Relaxed crystal structures

LaNi4PdAs3 (Cmcm), relaxed in r2SCAN:
{"group": "Cmcm", "cell": {"a": 3.894, "b": 12.449, "c": 11.588}, "sites": [["La", "4c", 0, 0.8313, 0.25], ["Ni", "8f", 0, 0.5503, 0.1453], ["Ni", "8f", 0, 0.1958, 0.0666], ["Pd", "4a", 0, 0, 0], ["As", "4c", 0, 0.1116, 0.25], ["As", "8f", 0, 0.3741, 0.0418]]}

LaCo5As3 (Cmcm), relaxed in r2SCAN:
{"group": "Cmcm", "cell": {"a": 3.836, "b": 12.014, "c": 11.571}, "sites": [["La", "4c", 0, 0.8285, 0.25], ["Co", "8f", 0, 0.5467, 0.1492], ["Co", "8f", 0, 0.189, 0.0623], ["Co", "4a", 0, 0, 0], ["As", "4c", 0, 0.1137, 0.25], ["As", "8f", 0, 0.3776, 0.0399]]}
